Relaxed structures: I-42d CdSnP2(101) on P63/mmc MoSe2(0001)

2 cells of CdSnP2(101) on 8 of MoSe2(0001), with [010] along [1-100]; the film is strained by +1.9% and −3.0% in the plane and +0.9% along its normal. The learned potential PET-MAD placed the film on the substrate, for up to three pairs of terminations. DFT then relaxed up to 6 Å on each side of the interface, with the rest of the substrate held and the rest of the film rigid, and the same atoms of each slab alone.

The interface (20 Cd, 32 Mo, 40 P, 64 Se and 20 Sn atoms), relaxed in r2SCAN+rVV10:
176
Lattice="0 5.733 0 -13.2399 0 0 0 0 64.8" pbc="T T F"
Se -11.58 0.955 6.865
Se -8.27 0.955 6.865
Se -4.96 0.955 6.865
Se -1.65 0.955 6.865
Se -13.235 3.822 6.865
Se -9.925 3.822 6.865
Se -6.615 3.822 6.865
Se -3.305 3.822 6.865
Mo -13.237 1.91 8.52
Mo -9.927 1.91 8.52
Mo -6.617 1.91 8.52
Mo -3.307 1.91 8.52
Mo -11.582 4.777 8.52
Mo -8.272 4.777 8.52
Mo -4.962 4.777 8.52
Mo -1.652 4.777 8.52
Se -11.582 0.954 10.168
Se -8.272 0.954 10.168
Se -4.962 0.954 10.168
Se -1.653 0.954 10.168
Se -13.237 3.821 10.168
Se -9.928 3.821 10.168
Se -6.617 3.821 10.168
Se -3.307 3.821 10.168
Se -9.93 1.911 13.453
Se -6.62 1.911 13.453
Se -3.31 1.911 13.453
Se 0 1.911 13.453
Se -11.585 4.777 13.453
Se -8.275 4.777 13.453
Se -4.965 4.777 13.453
Se -1.655 4.777 13.453
Mo -11.585 0.956 15.113
Mo -8.275 0.956 15.113
Mo -4.965 0.956 15.113
Mo -1.655 0.956 15.113
Mo -9.93 3.822 15.113
Mo -6.62 3.822 15.113
Mo -3.31 3.822 15.113
Mo 0 3.822 15.113
Se -9.93 1.911 16.772
Se -6.62 1.911 16.772
Se -3.31 1.911 16.772
Se 0 1.911 16.772
Se -11.585 4.777 16.772
Se -8.275 4.777 16.772
Se -4.965 4.777 16.772
Se -1.655 4.777 16.772
Se -11.585 0.956 20.016
Se -8.275 0.956 20.016
Se -4.965 0.956 20.016
Se -1.655 0.956 20.016
Se -9.93 3.822 20.016
Se -6.62 3.822 20.016
Se -3.31 3.822 20.016
Se 0 3.822 20.016
Mo -9.93 1.911 21.676
Mo -6.62 1.911 21.676
Mo -3.31 1.911 21.676
Mo 0 1.911 21.676
Mo -11.585 4.777 21.676
Mo -8.275 4.777 21.676
Mo -4.965 4.777 21.676
Mo -1.655 4.777 21.676
Se -11.585 0.956 23.335
Se -8.275 0.956 23.335
Se -4.965 0.956 23.335
Se -1.655 0.956 23.335
Se -9.93 3.822 23.335
Se -6.62 3.822 23.335
Se -3.31 3.822 23.335
Se 0 3.822 23.335
Se -9.995 1.839 26.52
Se -6.654 1.841 26.494
Se -3.322 1.855 26.547
Se -8.326 4.691 26.507
Se -4.984 4.708 26.523
Se -0.046 1.856 26.596
Se -11.644 4.711 26.561
Se -1.681 4.719 26.58
Mo -8.318 0.879 28.14
Mo -11.612 0.882 28.218
Mo -5.001 0.903 28.162
Mo -1.707 0.887 28.239
Mo -9.971 3.743 28.185
Mo -6.662 3.745 28.162
Mo -3.347 3.756 28.215
Mo -0.037 3.772 28.25
Se -9.928 1.83 29.826
Se -6.674 1.829 29.808
Se -8.306 4.707 29.824
Se -5.033 4.729 29.805
Se -3.383 1.846 29.88
Se -0.033 1.833 29.891
Se -11.589 4.708 29.88
Se -1.714 4.714 29.903
P -5.753 3.196 32.364
Cd -12.965 1.005 32.657
Cd -8.295 3.701 32.831
P -4.387 4.826 33.061
P -10.654 2.546 33.162
Sn -5.798 1.125 33.937
Sn -12.465 4.256 33.852
P -1.08 2.563 34.368
P -7.926 5.594 34.502
Sn -3.208 3.825 35.128
Sn -9.915 1.225 35.234
P -5.137 2.451 35.945
P -11.744 5.425 35.959
Cd -7.134 4.036 36.447
Cd -0.556 1.137 36.483
P -2.504 5.281 37.109
P -9.078 2.526 37.213
Cd -4.492 1.038 37.855
Cd -11.112 3.905 37.855
P -13.113 2.47 38.577
P -6.493 5.336 38.577
Sn -8.477 1.032 39.185
Sn -1.857 3.898 39.185
P -3.84 2.496 39.858
P -10.46 5.363 39.858
Sn -12.453 1.03 40.523
Sn -5.833 3.896 40.523
P -7.821 2.48 41.131
P -1.202 5.346 41.131
Cd -3.213 1.028 41.859
Cd -9.833 3.894 41.859
P -11.85 2.448 42.513
P -5.23 5.314 42.513
Cd -7.236 1.038 43.167
Cd -0.616 3.905 43.167
P -2.616 2.47 43.889
P -9.236 5.336 43.889
Sn -11.221 1.032 44.497
Sn -4.601 3.898 44.497
P -6.583 2.496 45.17
P -13.203 5.363 45.17
Sn -1.956 1.03 45.836
Sn -8.576 3.896 45.836
P -10.565 2.48 46.443
P -3.945 5.346 46.443
Cd -5.956 1.028 47.171
Cd -12.576 3.894 47.171
P -1.354 2.448 47.825
P -7.974 5.314 47.825
Cd -9.979 1.038 48.479
Cd -3.359 3.905 48.479
P -5.36 2.47 49.201
P -11.98 5.336 49.201
Sn -0.724 1.032 49.809
Sn -7.344 3.898 49.809
P -9.327 2.496 50.482
P -2.707 5.363 50.482
Sn -4.699 1.03 51.148
Sn -11.319 3.896 51.148
P -0.068 2.48 51.755
P -6.688 5.346 51.755
Cd -8.699 1.028 52.483
Cd -2.079 3.894 52.483
P -10.699 5.353 53.144
P -4.088 2.428 53.168
Cd -6.137 3.874 53.77
Cd -12.623 1.188 53.859
P -1.394 5.356 54.349
P -8.086 2.426 54.539
Sn -3.404 0.883 55.058
Sn -9.91 4.064 55.192
P -12.023 2.814 55.82
P -5.425 5.24 55.851
Sn -0.883 4.121 56.452
Sn -7.315 1.218 56.671
P -2.34 2.008 57.172
Cd -5.026 3.033 57.177
Cd -11.649 0.833 57.333
P -9.344 5.368 57.283
P -1.012 0.429 58.089

The strained slab of I-42d CdSnP2(101) alone (20 Cd, 40 P and 20 Sn atoms), relaxed in r2SCAN+rVV10:
80
Lattice="0 5.733 0 -13.2399 0 0 0 0 40.32" pbc="T T F"
P -5.576 3.282 7.231
P -10.49 2.491 8.01
Cd -8.161 3.679 7.998
Cd -1.473 0.165 8.105
P -4.24 4.868 8.152
Sn -12.51 4.051 8.68
Sn -5.705 1.237 8.87
P -1.184 2.363 9.47
P -7.804 5.669 9.502
Sn -9.92 1.191 10.119
Sn -3.203 3.731 10.269
P -11.726 5.284 10.795
P -5.195 2.454 10.973
Cd -0.455 0.998 11.539
Cd -7.211 4.034 11.459
P -9.131 2.458 12.178
P -2.499 5.272 12.15
Cd -4.512 1.012 12.848
Cd -11.132 3.878 12.848
P -13.133 2.443 13.57
P -6.513 5.31 13.57
Sn -8.497 1.005 14.178
Sn -1.877 3.872 14.178
P -3.86 2.47 14.851
P -10.48 5.336 14.851
Sn -12.472 1.003 15.517
Sn -5.852 3.869 15.517
P -7.841 2.453 16.124
P -1.221 5.319 16.124
Cd -3.232 1.001 16.852
Cd -9.852 3.868 16.852
P -11.87 2.421 17.506
P -5.25 5.288 17.506
Cd -7.255 1.012 18.16
Cd -0.635 3.878 18.16
P -2.636 2.443 18.882
P -9.256 5.31 18.882
Sn -11.24 1.005 19.491
Sn -4.62 3.872 19.491
P -6.603 2.47 20.163
P -13.223 5.336 20.163
Sn -1.975 1.003 20.829
Sn -8.595 3.869 20.829
P -10.584 2.453 21.436
P -3.964 5.319 21.436
Cd -5.976 1.001 22.165
Cd -12.596 3.868 22.165
P -1.373 2.421 22.818
P -7.993 5.288 22.818
Cd -9.998 1.012 23.472
Cd -3.378 3.878 23.472
P -5.379 2.443 24.194
P -11.999 5.31 24.194
Sn -0.743 1.005 24.802
Sn -7.363 3.872 24.802
P -9.346 2.47 25.475
P -2.726 5.336 25.475
Sn -4.719 1.003 26.141
Sn -11.338 3.869 26.141
P -0.087 2.453 26.748
P -6.707 5.319 26.748
Cd -8.719 1.001 27.476
Cd -2.099 3.868 27.476
P -10.718 5.326 28.137
P -4.107 2.402 28.161
Cd -6.157 3.847 28.763
Cd -12.643 1.161 28.852
P -1.414 5.329 29.342
P -8.106 2.4 29.532
Sn -3.424 0.857 30.051
Sn -9.93 4.037 30.185
P -12.042 2.788 30.813
P -5.444 5.213 30.844
Sn -0.902 4.094 31.445
Sn -7.335 1.192 31.664
P -2.359 1.981 32.165
Cd -5.046 3.006 32.17
Cd -11.669 0.806 32.327
P -9.364 5.341 32.276
P -1.031 0.403 33.082

The interface (20 Cd, 32 Mo, 40 P, 64 Se and 20 Sn atoms), relaxed in r2SCAN+rVV10:
176
Lattice="0 5.733 0 -13.2399 0 0 0 0 67.2" pbc="T T F"
Se -11.58 0.955 7.465
Se -8.27 0.955 7.465
Se -4.96 0.955 7.465
Se -1.65 0.955 7.465
Se -13.235 3.822 7.465
Se -9.925 3.822 7.465
Se -6.615 3.822 7.465
Se -3.305 3.822 7.465
Mo -13.237 1.91 9.12
Mo -9.927 1.91 9.12
Mo -6.617 1.91 9.12
Mo -3.307 1.91 9.12
Mo -11.582 4.777 9.12
Mo -8.272 4.777 9.12
Mo -4.962 4.777 9.12
Mo -1.652 4.777 9.12
Se -11.582 0.954 10.769
Se -8.272 0.954 10.769
Se -4.962 0.954 10.769
Se -1.653 0.954 10.769
Se -13.237 3.821 10.769
Se -9.928 3.821 10.769
Se -6.617 3.821 10.769
Se -3.307 3.821 10.769
Se -9.93 1.911 14.054
Se -6.62 1.911 14.054
Se -3.31 1.911 14.054
Se 0 1.911 14.054
Se -11.585 4.777 14.054
Se -8.275 4.777 14.054
Se -4.965 4.777 14.054
Se -1.655 4.777 14.054
Mo -11.585 0.956 15.713
Mo -8.275 0.956 15.713
Mo -4.965 0.956 15.713
Mo -1.655 0.956 15.713
Mo -9.93 3.822 15.713
Mo -6.62 3.822 15.713
Mo -3.31 3.822 15.713
Mo 0 3.822 15.713
Se -9.93 1.911 17.372
Se -6.62 1.911 17.372
Se -3.31 1.911 17.372
Se 0 1.911 17.372
Se -11.585 4.777 17.372
Se -8.275 4.777 17.372
Se -4.965 4.777 17.372
Se -1.655 4.777 17.372
Se -11.585 0.956 20.617
Se -8.275 0.956 20.617
Se -4.965 0.956 20.617
Se -1.655 0.956 20.617
Se -9.93 3.822 20.617
Se -6.62 3.822 20.617
Se -3.31 3.822 20.617
Se 0 3.822 20.617
Mo -9.93 1.911 22.276
Mo -6.62 1.911 22.276
Mo -3.31 1.911 22.276
Mo 0 1.911 22.276
Mo -11.585 4.777 22.276
Mo -8.275 4.777 22.276
Mo -4.965 4.777 22.276
Mo -1.655 4.777 22.276
Se -11.585 0.956 23.935
Se -8.275 0.956 23.935
Se -4.965 0.956 23.935
Se -1.655 0.956 23.935
Se -9.93 3.822 23.935
Se -6.62 3.822 23.935
Se -3.31 3.822 23.935
Se 0 3.822 23.935
Se -9.902 1.905 27.151
Se -6.588 1.899 27.183
Se -3.308 1.9 27.189
Se -0.003 1.905 27.156
Se -11.575 4.768 27.161
Se -8.246 4.756 27.18
Se -4.948 4.761 27.204
Se -1.658 4.761 27.18
Mo -8.254 0.945 28.819
Mo -1.646 0.942 28.827
Mo -11.572 0.968 28.798
Mo -13.236 3.808 28.822
Mo -9.917 3.806 28.821
Mo -4.951 0.94 28.857
Mo -6.6 3.796 28.853
Mo -3.296 3.803 28.858
Se -11.579 4.801 30.443
Se -13.229 1.897 30.476
Se -9.909 1.892 30.467
Se -6.613 1.888 30.511
Se -3.288 1.889 30.511
Se -8.274 4.766 30.486
Se -4.949 4.758 30.516
Se -1.629 4.769 30.5
P -11.427 3.009 33.06
Cd -9.732 4.752 33.262
Cd -0.03 4.379 34.115
P -2.252 3.136 34.295
P -8.464 0.737 34.477
Sn -10.623 1.902 35.136
P -6.149 3.29 35.422
Sn -3.987 4.45 35.495
P -12.658 0.484 35.744
Sn -1.399 1.889 36.341
Sn -7.975 4.819 36.344
P -3.433 0.557 37.038
P -9.973 3.411 37.043
Cd -5.495 2.022 37.628
Cd -12.021 4.761 37.745
P -0.805 3.312 38.348
P -7.391 0.474 38.364
Cd -9.406 1.929 39.017
Cd -2.786 4.795 39.017
P -11.406 0.494 39.739
P -4.786 3.36 39.739
Sn -0.151 1.923 40.348
Sn -6.771 4.789 40.348
P -2.133 0.52 41.02
P -8.753 3.387 41.02
Sn -4.126 1.92 41.686
Sn -10.746 4.787 41.686
P -6.115 0.504 42.293
P -12.734 3.37 42.293
Cd -8.126 1.918 43.022
Cd -1.506 4.785 43.022
P -10.144 0.472 43.675
P -3.524 3.338 43.675
Cd -12.149 1.929 44.329
Cd -5.529 4.795 44.329
P -0.91 0.494 45.051
P -7.53 3.36 45.051
Sn -2.894 1.923 45.66
Sn -9.514 4.789 45.66
P -4.877 0.52 46.332
P -11.496 3.387 46.332
Sn -6.869 1.92 46.998
Sn -0.249 4.787 46.998
P -8.858 0.504 47.605
P -2.238 3.37 47.605
Cd -10.869 1.918 48.334
Cd -4.249 4.785 48.334
P -12.887 0.472 48.987
P -6.267 3.338 48.987
Cd -1.652 1.929 49.641
Cd -8.272 4.795 49.641
P -3.653 0.494 50.363
P -10.273 3.36 50.363
Sn -5.637 1.923 50.972
Sn -12.257 4.789 50.972
P -7.62 0.52 51.644
P -1 3.387 51.644
Sn -9.612 1.92 52.31
Sn -2.992 4.787 52.31
P -11.601 0.504 52.917
P -4.981 3.37 52.917
Cd -0.373 1.918 53.646
Cd -6.993 4.785 53.646
P -2.365 0.449 54.314
P -8.993 3.335 54.292
Cd -4.407 1.893 54.913
Cd -10.881 4.892 55.013
P -12.955 3.437 55.592
P -6.429 0.519 55.65
Sn -8.42 1.959 56.321
Sn -1.762 4.731 56.304
P -3.757 3.343 56.925
Sn -12.421 1.599 57.133
P -10.262 0.438 57.215
Sn -5.752 4.797 57.604
P -7.895 3.572 58.224
P -0.917 0.281 58.321
Cd -3.171 1.462 58.537
Cd -6.516 1.874 59.324
P -4.939 0.09 59.756

The strained slab of I-42d CdSnP2(101) alone (20 Cd, 40 P and 20 Sn atoms), relaxed in r2SCAN+rVV10:
80
Lattice="0 5.733 0 -13.2399 0 0 0 0 40.32" pbc="T T F"
P -11.459 2.956 6.719
Cd -9.872 4.725 7.152
Cd -13.216 4.319 7.956
P -2.236 3.137 8.169
P -8.509 0.691 8.26
Sn -10.65 1.925 8.871
P -6.146 3.297 9.278
Sn -3.974 4.437 9.373
P -12.641 0.477 9.557
Sn -1.386 1.869 10.187
Sn -7.996 4.817 10.167
P -9.982 3.377 10.834
P -3.437 0.566 10.888
Cd -5.511 2.016 11.47
Cd -12 4.757 11.565
P -7.407 0.465 12.192
P -0.796 3.313 12.179
Cd -9.412 1.923 12.846
Cd -2.792 4.79 12.846
P -11.413 0.488 13.568
P -4.793 3.355 13.568
Sn -0.157 1.917 14.177
Sn -6.777 4.784 14.177
P -2.14 0.515 14.849
P -8.76 3.381 14.849
Sn -4.133 1.915 15.515
Sn -10.752 4.781 15.515
P -6.121 0.498 16.122
P -12.741 3.365 16.122
Cd -8.133 1.913 16.851
Cd -1.513 4.779 16.851
P -10.15 0.467 17.504
P -3.53 3.333 17.504
Cd -12.155 1.923 18.158
Cd -5.536 4.79 18.158
P -0.916 0.488 18.88
P -7.536 3.355 18.88
Sn -2.901 1.917 19.489
Sn -9.52 4.784 19.489
P -4.883 0.515 20.161
P -11.503 3.381 20.161
Sn -6.876 1.915 20.827
Sn -0.256 4.781 20.827
P -8.864 0.498 21.434
P -2.245 3.365 21.434
Cd -10.876 1.913 22.163
Cd -4.256 4.779 22.163
P -12.893 0.467 22.816
P -6.274 3.333 22.816
Cd -1.659 1.923 23.47
Cd -8.279 4.79 23.47
P -3.66 0.488 24.192
P -10.28 3.355 24.192
Sn -5.644 1.917 24.801
Sn -12.264 4.784 24.801
P -7.626 0.515 25.473
P -1.006 3.381 25.473
Sn -9.619 1.915 26.139
Sn -2.999 4.781 26.139
P -11.608 0.498 26.746
P -4.988 3.365 26.746
Cd -0.379 1.913 27.475
Cd -6.999 4.779 27.475
P -2.372 0.444 28.143
P -8.999 3.329 28.122
Cd -4.413 1.887 28.742
Cd -10.888 4.886 28.842
P -12.962 3.431 29.421
P -6.436 0.513 29.48
Sn -8.427 1.953 30.15
Sn -1.769 4.726 30.133
P -3.764 3.337 30.754
P -10.269 0.433 31.044
Sn -12.428 1.593 30.962
Sn -5.759 4.791 31.433
P -7.901 3.566 32.054
P -0.923 0.275 32.15
Cd -3.178 1.457 32.366
Cd -6.523 1.869 33.153
P -4.946 0.085 33.585
